Relaxed structures: C2/m Sr2Ru3O10(100) on P63/mmc Ru(10-10)

2 cells of Sr2Ru3O10(100) on 6 of Ru(10-10), with [010] along [1-210]; the film is strained by −2.1% and −2.4% in the plane and +2.0% along its normal. The learned potential PET-MAD placed the film on the substrate, for up to three pairs of terminations. DFT then relaxed up to 6 Å on each side of the interface, with the rest of the substrate held and the rest of the film rigid, and the same atoms of each slab alone.

The interface (60 O, 78 Ru and 12 Sr atoms), relaxed in r2SCAN+rVV10:
150
Lattice="5.3983 0 0 0 12.8008 0 0 0 40.32" pbc="T T F"
Ru 0.001 3.196 7.02
Ru 2.7 3.196 7.02
Ru 0.001 7.463 7.02
Ru 2.7 7.463 7.02
Ru 0.001 11.73 7.02
Ru 2.7 11.73 7.02
Ru 1.352 1.063 7.682
Ru 4.051 1.063 7.682
Ru 1.352 5.33 7.682
Ru 4.051 5.33 7.682
Ru 1.352 9.597 7.682
Ru 4.051 9.597 7.682
Ru 1.349 3.199 9.206
Ru 4.048 3.199 9.206
Ru 1.349 7.466 9.206
Ru 4.048 7.466 9.206
Ru 1.349 11.732 9.206
Ru 4.048 11.732 9.206
Ru 0 1.065 9.975
Ru 2.699 1.065 9.975
Ru 0 5.331 9.975
Ru 2.699 5.331 9.975
Ru 0 9.598 9.975
Ru 2.699 9.598 9.975
Ru 2.698 3.2 11.56
Ru 5.397 3.2 11.56
Ru 2.698 7.466 11.56
Ru 5.397 7.466 11.56
Ru 2.698 11.733 11.56
Ru 5.397 11.733 11.56
Ru 1.349 1.065 12.293
Ru 4.048 1.065 12.285
Ru 4.048 5.345 12.337
Ru 4.048 9.585 12.344
Ru 1.349 5.342 12.355
Ru 1.349 9.591 12.353
Ru 1.349 3.228 13.901
Ru 4.048 3.249 13.883
Ru 1.349 7.466 13.947
Ru 4.048 7.468 13.941
Ru 1.349 11.695 13.896
Ru 4.048 11.706 13.88
Ru 2.729 1.077 14.563
Ru 5.366 1.077 14.563
Ru 0.013 5.349 14.736
Ru 2.685 5.349 14.735
Ru 0.012 9.574 14.722
Ru 2.686 9.574 14.722
Ru 2.745 3.163 16.142
Ru 5.351 3.163 16.142
Ru 2.724 11.735 16.123
Ru 5.371 11.735 16.123
Ru 2.729 7.492 16.295
Ru 5.367 7.492 16.295
Ru 1.349 1.062 16.651
Ru 4.048 1.052 16.947
Ru 4.048 5.304 17.049
Ru 1.349 5.088 17.052
Ru 1.349 9.793 17.107
Ru 4.048 9.753 17.099
O 4.048 7.2 17.893
O 4.048 0.797 18.734
O 4.048 4.375 18.901
O 1.349 4.498 19.032
O 4.048 10.367 18.977
O 1.349 10.327 19.078
Sr 1.349 0.699 19.212
Sr 1.348 7.297 19.159
Ru 2.837 4.209 20.433
Ru 5.259 4.209 20.433
O 2.711 2.235 20.492
O 5.385 2.235 20.492
Ru 2.829 10.498 20.528
Ru 5.266 10.498 20.528
O 2.731 8.546 20.62
O 5.364 8.546 20.62
O 2.722 6.126 20.738
O 5.374 6.126 20.74
O 2.699 12.424 20.746
O 5.397 12.424 20.746
Ru 4.048 0.947 20.93
Ru 4.048 7.348 21.217
O 1.349 4.071 21.684
O 1.349 10.377 21.783
O 4.048 4.107 21.944
O 4.048 10.514 22.036
O 4.048 1.083 22.705
Sr 1.35 1.646 22.67
Sr 1.349 7.979 22.771
O 4.047 7.518 22.952
Sr 4.053 5.478 24.275
O 1.351 5.91 24.332
Sr 4.053 11.879 24.275
O 1.351 12.311 24.332
O 1.355 2.894 24.701
O 1.355 9.294 24.701
O 4.053 2.947 24.963
O 4.053 9.347 24.963
O 0 0.915 26.073
O 2.712 0.912 26.072
O 0 7.315 26.073
O 2.712 7.312 26.072
Ru 0.13 2.819 26.195
Ru 2.579 2.818 26.196
Ru 1.354 6.016 26.195
Ru 0.13 9.22 26.195
Ru 2.579 9.219 26.196
Ru 1.354 12.416 26.195
O 2.717 4.726 26.314
O 5.387 4.726 26.319
O 2.717 11.126 26.314
O 5.387 11.127 26.319
O 4.054 2.69 27.428
O 4.054 9.09 27.428
O 1.356 2.748 27.691
O 1.356 9.148 27.691
Sr 4.053 0.158 28.109
O 1.357 6.121 28.059
Sr 4.053 6.558 28.109
O 1.357 12.521 28.059
Sr 1.35 4.215 29.698
Sr 1.35 10.616 29.698
O 4.048 4.542 29.77
O 4.048 10.942 29.77
O 4.049 1.758 30.141
O 4.049 8.158 30.141
O 1.349 1.774 30.445
O 1.349 8.174 30.445
O 0.037 6.072 31.286
O 2.663 6.073 31.289
O 0.037 12.472 31.286
O 2.663 12.473 31.289
Ru 2.837 1.561 31.638
Ru 5.261 1.561 31.637
Ru 4.048 4.772 31.588
Ru 2.837 7.961 31.638
Ru 5.261 7.962 31.637
Ru 4.048 11.172 31.588
O 0.008 3.491 31.879
O 2.69 3.489 31.88
O 0.008 9.891 31.879
O 2.69 9.89 31.88
O 1.349 1.365 32.9
O 1.349 7.765 32.9
O 4.05 1.361 33.09
O 4.05 7.761 33.09
Sr 1.348 5.247 33.244
Sr 1.348 11.648 33.244
O 4.049 5.225 33.34
O 4.049 11.626 33.34

The strained slab of C2/m Sr2Ru3O10(100) alone (60 O, 18 Ru and 12 Sr atoms), relaxed in r2SCAN+rVV10:
90
Lattice="5.3983 0 0 0 12.8008 0 0 0 28" pbc="T T F"
O 4.036 0.547 6.86
O 4.036 6.946 6.859
Sr 1.336 0.48 6.961
Sr 1.336 6.88 6.96
O 4.035 4.353 7.106
O 4.035 10.755 7.106
O 1.335 4.357 7.304
O 1.335 10.758 7.305
O 0.015 2.235 8.375
O 2.661 2.237 8.374
O 0.015 8.636 8.373
O 2.661 8.638 8.373
Ru 4.035 0.96 8.627
Ru 2.824 4.169 8.562
Ru 5.244 4.17 8.562
Ru 4.035 7.36 8.626
Ru 2.823 10.57 8.562
Ru 5.244 10.57 8.562
O 0.043 6.063 8.883
O 2.633 6.062 8.883
O 0.043 12.463 8.885
O 2.633 12.462 8.885
O 1.336 3.972 9.77
O 1.335 10.372 9.77
O 4.035 3.988 10.06
O 4.035 10.387 10.06
O 4.035 1.125 10.46
Sr 1.336 1.502 10.505
O 4.035 7.526 10.458
Sr 1.336 7.902 10.504
Sr 4.036 5.542 12.083
O 1.334 5.974 12.14
Sr 4.036 11.943 12.083
O 1.334 12.374 12.14
O 1.338 2.958 12.509
O 1.338 9.358 12.509
O 4.036 3.01 12.771
O 4.036 9.411 12.771
O 2.694 0.976 13.88
O 5.381 0.979 13.882
O 2.694 7.376 13.88
O 5.381 7.379 13.882
Ru 0.113 2.883 14.003
Ru 2.562 2.882 14.004
Ru 1.337 6.08 14.004
Ru 0.113 9.284 14.003
Ru 2.562 9.282 14.004
Ru 1.337 12.48 14.004
O 2.7 4.79 14.123
O 5.37 4.79 14.127
O 2.7 11.19 14.123
O 5.37 11.191 14.127
O 4.037 2.754 15.236
O 4.037 9.154 15.236
O 1.339 2.811 15.499
O 1.339 9.212 15.499
Sr 4.036 0.221 15.917
O 1.34 6.185 15.867
Sr 4.036 6.622 15.917
O 1.34 12.585 15.867
Sr 1.333 4.279 17.506
Sr 1.333 10.679 17.506
O 4.031 4.606 17.578
O 4.031 11.006 17.578
O 4.032 1.822 17.95
O 4.032 8.222 17.95
O 1.332 1.838 18.253
O 1.332 8.238 18.253
O 0.02 6.136 19.094
O 2.646 6.137 19.097
O 0.02 12.536 19.094
O 2.646 12.537 19.097
Ru 2.819 1.624 19.446
Ru 5.244 1.625 19.445
Ru 4.03 4.836 19.396
Ru 2.819 8.025 19.446
Ru 5.244 8.025 19.445
Ru 4.03 11.236 19.396
O 2.673 3.553 19.688
O 5.389 3.555 19.687
O 2.673 9.954 19.688
O 5.389 9.955 19.687
O 1.332 1.428 20.708
O 1.332 7.829 20.708
O 4.033 1.425 20.898
O 4.033 7.825 20.898
Sr 1.331 5.311 21.052
O 4.032 5.289 21.148
Sr 1.331 11.712 21.052
O 4.032 11.69 21.148
